Relaxed structures from a DFT study of N on O's site in amorphous In-Ga-Zn oxide (In:Ga:Zn = 4:1:1)

They can include metastable forms and reference structures, such as a clean host or a free molecule. Learned potentials proposed many of the starting structures, and made any amorphous part.

A periodic cell (Ga12In48O102Zn12), relaxed in r2SCAN:
174
Lattice="13.0452 0 0 0 13.0452 0 0 0 13.0452" pbc="T T T"
O 9.53 2.469 0.29
O 9.877 5.459 0.271
O 3.26 8.429 0.255
O 5.975 10.377 0.28
Ga 2.403 12.665 0.28
O 7.512 8.151 0.389
In 12.536 11.567 0.439
O 5.382 6 0.536
O 12.308 4.288 0.626
O 0.258 6.915 0.579
O 0.727 9.71 0.562
O 6.996 3.446 0.7
O 2.483 1.375 0.925
O 10.758 8.172 0.927
O 8.52 11.233 0.865
In 6.574 12.209 1.171
Zn 10.562 1.077 1.292
O 2.241 4.296 1.37
In 4.296 9.958 1.438
O 12.57 1.655 1.452
In 11.494 6.201 1.527
In 8.724 4.263 1.59
In 4.309 4.492 1.564
O 7.538 0.944 1.844
O 1.312 12.194 1.769
In 1.572 8.023 1.854
In 7.882 9.575 1.919
Zn 6.409 6.902 1.988
O 4.542 12.048 1.957
Ga 12.315 3.353 2.279
O 11.797 11.075 2.316
O 4.745 2.767 2.633
O 10.501 3.582 2.637
O 8.085 6.062 2.566
O 5.941 8.753 2.621
In 1.343 1.068 2.712
Ga 6.477 2.233 2.659
In 11.191 9.093 2.834
Zn 0.985 10.63 2.795
O 2.493 6.486 2.87
O 2.86 9.495 2.906
O 12.9 5.219 2.999
O 10.065 0.525 3.119
Ga 1.658 4.728 3.079
O 6.97 11.293 3.232
O 5.263 5.603 3.334
O 7.665 3.511 3.444
O 0.221 8.865 3.376
O 0.7 2.93 3.483
O 11.047 7.007 3.452
O 9.118 9.033 3.518
In 8.172 12.957 3.813
In 4.622 12.692 3.87
In 11.438 12.316 3.968
O 6.171 0.98 4.13
O 0.074 0.372 4.313
O 2.975 0.881 4.318
In 9.139 6.638 4.28
In 9.644 3.077 4.44
Ga 6.535 4.754 4.387
O 2.816 4.329 4.474
In 5.988 9.639 4.492
Zn 3.901 2.743 4.644
In 3.626 6.336 4.621
O 1.48 11.021 4.714
Ga 2.969 9.674 4.782
In 12.372 5.984 4.884
O 11.297 10.424 4.868
O 4.339 10.951 5.008
Zn 12.967 2.385 5.244
O 10.294 4.981 5.199
O 4.38 8.267 5.218
O 8.469 1.536 5.281
O 7.355 6.028 5.414
O 5.727 3.471 5.507
In 0.054 9.649 5.598
In 9.379 9.824 5.56
O 8.96 11.932 5.565
O 11.088 2.238 5.67
O 1.587 6.345 5.701
In 1.629 12.851 5.681
O 7.266 9.857 6.031
O 12.958 4.307 6.146
O 9.312 7.767 6.055
O 12.267 7.762 6.066
In 6.625 1.579 6.23
O 2.06 9.054 6.293
O 5.975 12.604 6.434
O 0.882 1.461 6.706
O 3.409 2.963 6.745
In 1.981 4.544 6.736
O 4.096 5.805 6.792
In 9.765 0.981 6.897
Ga 7.522 11.617 6.854
Zn 4.437 11.656 7.018
In 11.049 3.974 7.104
Zn 0.92 7.389 7.172
In 7.767 6.929 7.289
O 11.505 13.009 7.295
In 4.113 7.853 7.356
O 2.802 12.588 7.434
In 5.143 4.144 7.535
In 10.803 7.71 7.606
O 0.158 10.478 7.627
O 9.328 2.898 7.683
O 10.281 9.796 7.699
Zn 2.717 1.576 7.826
O 8.163 0.089 7.879
O 6.556 2.601 8.034
O 10.197 5.664 8.035
O 4.244 9.962 7.98
Ga 12.771 1.104 8.164
In 2.08 10.04 8.321
O 6.024 7.777 8.363
O 6.957 5.32 8.512
O 7.494 10.595 8.505
In 11.496 11.318 8.544
O 12.082 2.774 8.555
O 2.364 7.859 8.595
O 12.569 7.011 8.658
O 8.877 7.838 8.88
O 1.836 4.731 8.973
Zn 5.812 9.671 9.139
In 8.355 3.858 9.187
O 1.425 1.554 9.268
O 4.317 3.028 9.332
Ga 8.968 9.638 9.307
Ga 5.82 2.036 9.657
O 12.576 12.811 9.668
O 5.733 0.253 9.771
In 7.667 12.357 9.766
In 11.055 5.926 9.934
Ga 6.418 6.672 9.916
O 9.793 11.299 9.863
In 0.389 3.367 10.009
In 1.195 6.664 9.956
O 2.321 10.917 10.185
In 1.636 12.863 10.343
O 9.927 4.25 10.499
O 5.022 5.606 10.623
In 3.344 4.19 10.713
O 6.149 10.809 10.717
O 7.092 2.895 10.795
O 12.798 5.227 10.941
O 5.674 8.192 11.012
O 0.783 8.429 11.005
O 7.646 6.06 11.222
O 10.756 7.468 11.222
Zn 11.757 0.452 11.284
O 8.51 9.437 11.251
In 4.848 12.205 11.428
O 12.23 2.285 11.502
O 3.262 0.471 11.575
O 2.52 6.031 11.568
O 8.365 13.024 11.571
O 1.676 3.312 11.724
Ga 6.777 9.392 11.97
In 2.071 9.7 11.952
O 11.532 10.422 12.039
In 6.357 4.59 12.081
In 4.287 7.051 12.127
In 9.61 11.278 12.101
In 10.836 3.685 12.245
O 0.756 12.852 12.28
In 9.059 7.281 12.364
In 12.208 8.489 12.373
O 4.473 3.606 12.511
In 7.696 1.65 12.628
O 5.758 0.597 12.797
In 1.053 5.09 12.827
O 3.347 11.15 12.803
Zn 4.111 1.789 12.927
Zn 0.708 1.937 12.855
O 10.925 12.874 12.877

A periodic cell (Ga12In48NO101Zn12, charge +1), relaxed in r2SCAN:
174
Lattice="13.0452 0 0 0 13.0452 0 0 0 13.0452" pbc="T T T"
Zn 4.12 1.826 0.024
O 0.34 9.928 0.209
O 9.524 2.38 0.252
O 9.885 5.463 0.306
O 3.076 8.467 0.282
O 5.869 10.42 0.255
Ga 2.401 12.719 0.335
O 7.487 8.21 0.431
O 5.302 6.065 0.605
O 0.251 6.956 0.552
O 7.016 3.478 0.699
O 12.282 4.246 0.67
In 12.572 11.796 0.658
O 10.75 8.228 0.857
O 8.413 11.303 0.851
O 2.441 1.387 1.058
In 6.456 12.236 1.234
Zn 10.473 0.99 1.259
O 2.165 4.241 1.375
O 12.486 1.511 1.456
In 4.266 9.937 1.473
In 8.7 4.283 1.627
In 11.495 6.192 1.564
In 4.224 4.574 1.662
O 1.306 12.165 1.84
O 7.471 0.961 1.87
In 1.627 7.881 1.913
In 7.872 9.623 1.96
O 4.465 12.028 2.049
Zn 6.388 6.914 2.058
Ga 12.243 3.232 2.255
O 11.491 11.154 2.265
O 4.712 2.783 2.613
O 10.469 3.585 2.644
O 8.102 6.103 2.572
Ga 6.43 2.24 2.725
O 5.936 8.781 2.656
O 2.637 6.36 2.822
In 11.172 9.133 2.797
Zn 1.195 10.579 2.822
In 1.37 1.018 2.876
O 12.931 5.289 3.014
O 2.894 9.382 2.953
O 10.01 0.574 3.124
Ga 1.618 4.646 3.102
O 0.239 8.912 3.187
O 6.979 11.294 3.25
O 5.305 5.6 3.422
O 11.052 7.055 3.445
O 0.584 2.892 3.489
O 7.652 3.51 3.477
O 9.108 9.044 3.538
In 8.132 12.973 3.844
In 11.344 12.323 4.001
In 4.534 12.689 3.97
O 6.114 0.97 4.176
In 9.146 6.653 4.304
O 0.041 0.267 4.401
O 2.913 0.872 4.433
In 9.632 3.045 4.454
O 2.792 4.265 4.469
Ga 6.554 4.732 4.483
In 6.044 9.636 4.548
Zn 3.862 2.694 4.724
In 3.639 6.276 4.679
O 1.62 10.986 4.677
O 11.347 10.373 4.81
In 12.369 5.973 4.906
Ga 3.05 9.622 4.856
O 4.399 10.914 5.064
O 10.325 4.976 5.183
O 8.445 1.52 5.32
Zn 12.95 2.349 5.305
O 4.417 8.233 5.264
O 7.439 5.965 5.502
O 5.719 3.44 5.566
In 0.117 9.688 5.553
In 9.451 9.819 5.602
O 9.048 11.947 5.567
O 11.067 2.214 5.696
O 1.606 6.297 5.665
In 1.431 12.648 5.94
O 9.379 7.765 6.086
O 12.368 7.802 6.06
O 7.338 9.888 6.077
O 12.934 4.292 6.177
In 6.617 1.556 6.293
O 2.051 9.03 6.324
O 6.032 12.565 6.487
O 0.838 1.432 6.763
O 3.382 3.002 6.787
In 1.936 4.535 6.794
O 4.116 5.801 6.82
In 9.774 0.959 6.939
Ga 7.609 11.611 6.882
In 11.005 3.982 7.121
Zn 1.027 7.397 7.135
Zn 4.468 11.654 7.082
O 0.449 11.018 7.272
In 7.992 6.748 7.42
In 4.216 7.83 7.416
O 2.903 12.669 7.472
O 11.449 12.995 7.49
In 5.129 4.139 7.583
In 10.899 7.745 7.604
O 9.286 2.886 7.68
O 10.457 9.843 7.671
Zn 2.701 1.576 7.815
O 8.159 0.089 7.929
O 10.04 5.667 7.996
O 4.292 9.931 8.006
O 6.513 2.559 8.112
Ga 12.738 1.119 8.234
O 6.146 7.768 8.423
In 2.086 10.036 8.397
O 12.026 2.793 8.597
O 6.932 5.274 8.605
O 12.516 6.759 8.571
O 2.425 7.792 8.578
O 7.684 10.61 8.595
In 11.802 11.181 8.623
O 9.069 7.871 8.928
O 1.793 4.745 9.022
Zn 5.921 9.656 9.115
In 8.286 3.741 9.225
O 1.431 1.636 9.297
O 4.268 3.1 9.371
Ga 9.148 9.641 9.406
O 0.266 9.495 9.517
Ga 5.707 2.056 9.731
In 7.404 12.413 9.736
O 12.702 12.799 9.72
O 5.515 0.273 9.78
In 10.937 5.934 9.918
In 1.138 6.667 9.916
In 0.337 3.396 10.039
Ga 6.371 6.671 9.977
O 10.314 10.921 10.173
O 2.622 11.087 10.207
In 1.707 12.957 10.373
O 9.842 4.258 10.524
O 4.96 5.641 10.692
N 0.608 8.666 10.685
O 6.109 10.835 10.694
In 3.293 4.22 10.771
O 7.005 2.882 10.852
O 12.686 5.233 10.999
O 5.603 8.212 11.074
O 10.678 7.502 11.222
Zn 11.78 0.437 11.264
O 7.593 6.105 11.301
O 8.451 9.502 11.306
O 8.36 0.062 11.407
In 4.692 12.12 11.427
O 12.192 2.265 11.539
O 2.425 6.085 11.593
O 3.242 0.527 11.721
O 1.627 3.317 11.753
In 1.983 9.806 11.884
Ga 6.716 9.396 12.007
In 6.292 4.628 12.147
In 9.37 11.363 12.063
In 10.803 3.682 12.245
In 4.195 7.094 12.174
In 12.204 8.401 12.321
O 0.748 12.908 12.329
In 9.025 7.283 12.442
In 7.632 1.655 12.642
O 4.422 3.642 12.579
O 5.732 0.567 12.792
In 1.002 5.067 12.842
O 10.907 12.652 12.765
Zn 0.699 1.94 12.905
O 3.25 11.144 12.896

A periodic cell (Ga12In48NO101Zn12, charge +1), relaxed in HSE06:
174
Lattice="13.0452 0 0 0 13.0452 0 0 0 13.0452" pbc="T T T"
O 9.577 2.311 0.197
O 0.34 9.928 0.172
O 5.862 10.459 0.226
Zn 4.253 1.859 0.283
O 9.884 5.478 0.329
O 3.073 8.475 0.272
Ga 2.397 12.763 0.317
O 7.502 8.228 0.418
O 7.15 3.492 0.613
O 0.249 6.988 0.566
In 12.589 11.775 0.641
O 12.275 4.281 0.67
O 5.244 6.019 0.658
O 8.433 11.252 0.827
O 10.775 8.245 0.862
O 2.407 1.419 1.074
In 6.528 12.227 1.248
Zn 10.498 1.002 1.294
O 2.182 4.458 1.341
In 4.262 9.983 1.434
O 12.497 1.572 1.502
In 11.493 6.23 1.54
In 8.697 4.332 1.656
In 4.215 4.541 1.822
O 1.295 12.202 1.83
O 7.562 0.925 1.9
In 1.619 7.952 1.898
In 7.894 9.604 1.961
O 4.518 12.053 2.028
O 4.841 2.6 2.146
Zn 6.36 6.918 2.07
Ga 12.251 3.303 2.286
O 11.539 11.151 2.27
O 10.435 3.537 2.635
O 8.105 6.139 2.568
O 5.948 8.809 2.639
Ga 6.487 2.186 2.711
In 11.175 9.137 2.791
Zn 1.185 10.634 2.841
In 1.331 1.055 2.865
O 2.89 9.458 2.91
O 12.855 5.236 3.024
O 2.45 6.515 3.039
Ga 1.604 4.753 3.081
O 10.036 0.544 3.163
O 0.227 8.956 3.183
O 7.025 11.286 3.244
O 5.361 5.625 3.437
O 11.017 7.044 3.431
O 0.603 2.93 3.535
O 7.615 3.513 3.482
O 9.13 9.058 3.536
In 4.503 12.72 3.93
In 8.154 12.953 3.866
O 3.137 4.218 3.958
In 11.373 12.297 3.994
O 6.097 0.967 4.162
In 9.108 6.658 4.308
O 0.037 0.279 4.415
O 2.9 0.895 4.417
In 9.607 3.009 4.438
Ga 6.533 4.709 4.54
In 6.036 9.671 4.524
In 3.677 6.223 4.727
O 1.613 11.001 4.697
Ga 3.055 9.622 4.814
O 11.353 10.366 4.815
Zn 3.687 2.676 4.9
In 12.214 5.911 4.883
O 4.389 10.942 5.019
O 10.25 4.945 5.163
O 4.417 8.264 5.237
O 8.42 1.514 5.332
Zn 12.883 2.287 5.295
O 7.467 5.916 5.537
In 0.115 9.662 5.528
O 5.64 3.395 5.556
In 9.454 9.811 5.606
O 9.048 11.937 5.588
O 11.01 2.209 5.722
O 1.755 6.026 5.751
O 12.433 7.713 6.025
O 7.339 9.887 6.045
In 1.415 12.646 5.96
O 9.399 7.752 6.082
O 12.802 4.294 6.175
O 2.02 8.98 6.234
In 6.588 1.536 6.282
O 6.037 12.553 6.489
O 4.395 5.88 6.75
O 0.816 1.438 6.777
O 3.232 3.111 6.794
Ga 7.606 11.597 6.881
In 9.747 0.937 6.961
In 1.652 4.425 7.036
Zn 1.125 7.338 7.007
Zn 4.452 11.647 7.046
In 10.929 3.949 7.151
O 0.47 10.991 7.269
In 8.031 6.719 7.447
In 4.285 7.848 7.394
O 2.941 12.744 7.399
O 11.44 13.01 7.52
In 5.111 4.156 7.582
In 10.942 7.746 7.584
O 10.517 9.831 7.621
Zn 2.698 1.591 7.847
O 9.279 2.834 7.776
O 8.142 0.073 7.933
O 10.028 5.656 7.997
O 4.26 9.927 7.983
O 6.457 2.567 8.068
Ga 12.736 1.122 8.265
In 2.054 9.968 8.397
O 2.434 7.756 8.507
O 6.17 7.789 8.469
O 12.078 2.825 8.588
O 6.96 5.284 8.639
O 12.495 6.73 8.583
O 7.687 10.605 8.591
In 11.809 11.183 8.615
O 9.13 7.879 8.904
O 1.739 4.731 9.101
Zn 5.902 9.671 9.122
O 1.43 1.636 9.328
O 4.241 3.119 9.332
In 8.291 3.763 9.276
Ga 9.141 9.633 9.414
O 0.252 9.45 9.516
Ga 5.695 2.085 9.714
In 7.382 12.41 9.727
O 12.714 12.795 9.723
O 5.525 0.306 9.815
In 10.937 5.957 9.921
In 1.131 6.69 9.901
Ga 6.354 6.672 10.006
In 0.296 3.386 10.114
O 10.334 10.887 10.156
O 2.541 11.063 10.171
In 1.724 12.956 10.399
O 9.861 4.288 10.544
O 4.952 5.638 10.703
N 0.612 8.657 10.68
O 6.073 10.851 10.679
O 7.014 2.878 10.817
In 3.303 4.18 10.822
O 12.675 5.256 11.011
O 5.581 8.2 11.125
Zn 11.798 0.432 11.283
O 7.568 6.103 11.332
O 10.662 7.496 11.253
O 8.425 9.53 11.279
O 8.37 0.036 11.377
In 4.755 12.179 11.505
O 12.174 2.268 11.561
O 2.423 6.093 11.555
O 3.257 0.515 11.753
O 1.603 3.343 11.778
In 1.984 9.813 11.866
Ga 6.706 9.404 12.006
In 9.38 11.36 12.04
In 6.263 4.62 12.169
In 4.183 7.057 12.207
In 10.792 3.689 12.27
In 12.208 8.398 12.306
O 0.736 12.934 12.33
In 9.006 7.259 12.445
O 4.451 3.592 12.5
In 7.684 1.659 12.598
O 5.815 0.558 12.821
In 0.983 5.12 12.808
O 10.926 12.611 12.767
Zn 0.699 1.967 12.934
O 3.222 11.158 12.893

A periodic cell (Ga12In48O102Zn12), relaxed in HSE06:
174
Lattice="13.0452 0 0 0 13.0452 0 0 0 13.0452" pbc="T T T"
O 3.269 8.434 0.247
O 9.537 2.458 0.276
O 9.88 5.454 0.31
O 5.97 10.373 0.276
Ga 2.384 12.664 0.265
O 7.547 8.165 0.389
In 12.528 11.552 0.43
O 12.314 4.297 0.625
O 5.38 5.995 0.551
O 0.274 6.909 0.593
O 0.736 9.711 0.559
O 7.03 3.45 0.675
O 8.507 11.214 0.831
O 2.471 1.369 0.92
O 10.796 8.159 0.943
In 6.589 12.197 1.173
Zn 10.556 1.063 1.286
O 12.561 1.665 1.443
O 2.255 4.341 1.37
In 4.294 9.964 1.423
In 11.509 6.205 1.532
In 8.725 4.258 1.605
In 4.317 4.485 1.564
O 7.534 0.936 1.848
O 1.299 12.202 1.758
In 1.574 8.03 1.858
In 7.894 9.576 1.92
Zn 6.4 6.896 2.016
O 4.566 12.034 1.957
Ga 12.304 3.356 2.276
O 11.811 11.054 2.308
O 4.763 2.765 2.613
O 10.487 3.551 2.648
O 8.074 6.042 2.598
O 5.959 8.76 2.626
In 1.314 1.069 2.694
Ga 6.484 2.213 2.676
In 11.2 9.077 2.836
Zn 0.983 10.629 2.784
O 2.463 6.512 2.909
O 2.863 9.503 2.893
O 12.887 5.212 3.011
O 10.056 0.472 3.111
Ga 1.65 4.749 3.075
O 6.999 11.283 3.217
O 5.248 5.598 3.349
O 0.218 8.861 3.373
O 0.684 2.924 3.472
O 7.657 3.501 3.452
O 11.034 6.989 3.457
O 9.141 9.05 3.505
In 4.592 12.7 3.846
In 8.173 12.943 3.824
In 11.443 12.291 3.942
O 6.163 0.951 4.13
O 0.059 0.362 4.296
O 2.959 0.881 4.296
In 9.138 6.617 4.296
Ga 6.524 4.749 4.392
In 9.633 3.082 4.456
O 2.803 4.335 4.46
In 5.983 9.655 4.482
Zn 3.881 2.755 4.632
In 3.612 6.333 4.637
O 1.471 11.016 4.706
Ga 2.964 9.673 4.772
In 12.352 5.973 4.889
O 11.298 10.426 4.87
O 4.338 10.959 4.979
Zn 12.95 2.379 5.242
O 10.286 4.972 5.208
O 4.366 8.274 5.218
O 8.461 1.538 5.291
O 7.363 5.997 5.434
O 5.702 3.452 5.491
In 9.374 9.821 5.547
In 0.048 9.645 5.591
O 8.943 11.918 5.562
O 11.067 2.252 5.687
O 1.603 6.331 5.739
In 1.616 12.847 5.651
O 9.296 7.765 6.05
O 7.26 9.858 6.013
O 12.949 4.311 6.143
O 12.262 7.751 6.057
In 6.608 1.569 6.215
O 2.042 9.062 6.28
O 5.983 12.604 6.457
O 0.853 1.428 6.699
O 3.374 2.982 6.757
In 1.96 4.546 6.753
O 4.136 5.815 6.785
In 9.744 1.01 6.925
Ga 7.527 11.615 6.855
Zn 4.431 11.647 6.995
In 11.055 3.97 7.118
Zn 0.91 7.398 7.174
In 7.75 6.94 7.29
O 11.467 13.034 7.325
In 4.117 7.853 7.352
O 2.803 12.595 7.377
In 5.128 4.133 7.521
In 10.798 7.715 7.596
O 0.153 10.48 7.617
O 9.343 2.911 7.738
O 10.284 9.796 7.679
Zn 2.678 1.554 7.788
O 8.176 0.075 7.891
O 6.539 2.603 7.996
O 10.257 5.669 8.049
O 4.227 9.959 7.973
Ga 12.76 1.103 8.176
In 2.066 10.026 8.313
O 6.019 7.774 8.371
O 6.986 5.335 8.532
O 7.49 10.599 8.506
In 11.489 11.322 8.522
O 12.113 2.789 8.556
O 2.372 7.864 8.588
O 12.575 7.062 8.674
O 8.888 7.846 8.855
O 1.836 4.74 8.975
Zn 5.802 9.677 9.137
In 8.385 3.902 9.22
O 1.428 1.543 9.269
O 4.36 3.083 9.344
Ga 8.967 9.642 9.296
Ga 5.848 2.064 9.639
O 12.575 12.809 9.662
O 5.755 0.287 9.801
In 7.661 12.355 9.765
In 11.096 5.947 9.941
Ga 6.422 6.672 9.929
O 9.812 11.284 9.853
In 0.407 3.372 10.012
In 1.212 6.673 9.954
O 2.27 10.906 10.173
In 1.626 12.854 10.344
O 9.954 4.292 10.523
In 3.358 4.202 10.724
O 5.035 5.613 10.652
O 6.127 10.82 10.714
O 7.117 2.912 10.783
O 12.831 5.24 10.928
O 5.685 8.187 11.03
O 0.797 8.408 11.037
O 7.646 6.057 11.24
O 8.5 9.456 11.228
Zn 11.761 0.463 11.283
O 10.756 7.446 11.259
In 4.864 12.227 11.439
O 12.233 2.301 11.497
O 3.257 0.455 11.574
O 2.538 6.036 11.565
O 8.373 13.027 11.555
O 1.685 3.33 11.721
Ga 6.786 9.399 11.97
In 2.071 9.701 11.955
In 6.36 4.587 12.085
In 4.3 7.051 12.142
O 11.518 10.4 12.062
In 9.61 11.271 12.085
In 10.837 3.685 12.258
O 0.745 12.847 12.271
In 9.059 7.251 12.377
In 12.213 8.483 12.381
O 4.484 3.601 12.516
In 7.705 1.646 12.62
O 5.772 0.591 12.807
Zn 0.705 1.945 12.848
In 1.061 5.103 12.819
O 3.338 11.154 12.797
Zn 4.112 1.781 12.932
O 10.931 12.857 12.868

A periodic cell (Ga12In48NO101Zn12, net moment 1 μB), relaxed in r2SCAN:
174
Lattice="13.0452 0 0 0 13.0452 0 0 0 13.0452" pbc="T T T"
O 9.524 2.476 0.289
O 9.867 5.463 0.273
O 3.269 8.425 0.279
O 5.974 10.378 0.282
Ga 2.398 12.671 0.284
O 7.497 8.148 0.388
In 12.528 11.578 0.449
O 5.373 5.997 0.533
O 12.296 4.292 0.626
O 0.256 6.914 0.586
O 0.732 9.733 0.61
O 6.989 3.444 0.703
O 2.48 1.379 0.931
O 10.745 8.178 0.939
O 8.518 11.234 0.87
In 6.573 12.21 1.17
Zn 10.553 1.084 1.294
O 2.225 4.289 1.369
In 4.302 9.955 1.447
O 12.562 1.66 1.454
In 11.486 6.204 1.529
In 8.718 4.265 1.589
In 4.292 4.501 1.567
O 7.534 0.947 1.84
O 1.305 12.209 1.774
In 1.569 8.023 1.858
In 7.878 9.573 1.915
Zn 6.399 6.903 1.983
O 4.538 12.05 1.952
Ga 12.307 3.357 2.279
O 11.78 11.082 2.32
Ga 6.472 2.241 2.647
O 4.738 2.771 2.627
O 10.494 3.589 2.638
O 8.075 6.064 2.566
O 5.939 8.755 2.623
In 1.336 1.077 2.713
In 11.186 9.099 2.844
Zn 0.982 10.623 2.775
O 2.497 6.48 2.86
O 2.859 9.495 2.908
O 12.892 5.225 2.999
O 10.058 0.536 3.122
Ga 1.648 4.73 3.078
O 6.963 11.298 3.232
O 5.254 5.607 3.332
O 7.659 3.514 3.443
O 0.214 8.863 3.387
O 0.69 2.937 3.485
O 11.037 7.01 3.452
O 9.108 9.033 3.519
In 8.165 12.963 3.812
In 4.617 12.7 3.862
In 11.429 12.324 3.971
O 6.165 0.989 4.123
O 0.062 0.385 4.314
O 2.97 0.887 4.316
In 9.129 6.642 4.279
In 9.636 3.082 4.441
Ga 6.529 4.76 4.383
O 2.808 4.331 4.474
In 5.985 9.644 4.492
Zn 3.899 2.747 4.638
In 3.62 6.343 4.617
O 1.471 11.032 4.699
Ga 2.964 9.688 4.774
In 12.364 5.99 4.884
O 11.285 10.429 4.868
O 4.337 10.96 5.002
Zn 12.957 2.387 5.245
O 10.286 4.986 5.199
O 4.376 8.273 5.215
O 8.462 1.541 5.281
O 7.345 6.034 5.412
O 5.719 3.479 5.503
In 0.047 9.657 5.585
In 9.369 9.829 5.561
O 8.953 11.937 5.563
O 11.079 2.245 5.672
O 1.578 6.353 5.691
In 1.622 12.855 5.672
O 7.258 9.864 6.034
O 12.95 4.311 6.145
O 9.302 7.77 6.054
O 12.258 7.77 6.062
In 6.616 1.592 6.221
O 2.054 9.072 6.277
O 5.976 12.616 6.43
O 0.878 1.462 6.704
O 3.405 2.96 6.741
In 1.977 4.544 6.714
O 4.084 5.805 6.788
In 9.757 0.99 6.899
Ga 7.519 11.625 6.854
Zn 4.441 11.667 7.007
In 11.04 3.98 7.105
Zn 0.914 7.411 7.158
In 7.755 6.934 7.287
In 4.107 7.858 7.348
O 11.498 13.009 7.28
O 2.788 12.57 7.428
In 5.132 4.146 7.535
In 10.792 7.713 7.601
O 0.147 10.476 7.622
O 9.316 2.906 7.682
O 10.268 9.799 7.697
Zn 2.708 1.575 7.823
O 8.164 0.09 7.884
O 6.547 2.605 8.03
O 10.188 5.667 8.038
O 4.248 9.972 7.967
Ga 12.761 1.1 8.156
In 2.093 10.081 8.284
O 6.011 7.78 8.363
O 12.069 2.767 8.548
O 6.942 5.323 8.507
O 7.486 10.6 8.505
In 11.484 11.322 8.533
O 2.353 7.87 8.564
O 12.555 7.029 8.656
O 8.862 7.842 8.877
O 1.832 4.709 8.96
Zn 5.806 9.675 9.133
In 8.348 3.869 9.188
O 1.417 1.55 9.262
O 4.307 3.018 9.331
Ga 8.959 9.639 9.308
Ga 5.818 2.036 9.652
O 12.56 12.815 9.664
O 5.73 0.253 9.767
In 7.663 12.357 9.766
In 11.053 5.935 9.935
In 1.218 6.598 9.903
Ga 6.397 6.668 9.913
O 9.788 11.299 9.864
In 0.372 3.346 10.011
O 2.279 10.922 10.172
In 1.622 12.867 10.348
O 9.916 4.26 10.499
O 5.008 5.597 10.62
In 3.342 4.16 10.73
O 6.13 10.807 10.715
O 7.085 2.895 10.794
O 12.78 5.197 10.932
O 5.662 8.185 11.014
N 0.819 8.312 11.097
O 7.628 6.049 11.214
O 10.715 7.471 11.221
Zn 11.735 0.445 11.28
O 8.495 9.445 11.251
In 4.844 12.215 11.425
O 12.213 2.276 11.503
O 3.254 0.475 11.578
O 2.523 5.996 11.579
O 8.357 13.024 11.573
O 1.661 3.297 11.724
Ga 6.762 9.393 11.965
In 2.081 9.719 11.977
O 11.528 10.439 12.039
In 6.343 4.586 12.083
In 4.269 7.048 12.127
In 9.599 11.282 12.104
In 10.831 3.69 12.239
O 0.749 12.856 12.285
In 9.027 7.263 12.358
In 12.156 8.498 12.389
O 4.469 3.597 12.52
In 7.693 1.653 12.627
O 5.756 0.598 12.797
In 1.039 5.086 12.823
O 3.349 11.158 12.805
Zn 4.113 1.782 12.947
Zn 0.694 1.931 12.857
O 10.914 12.878 12.882
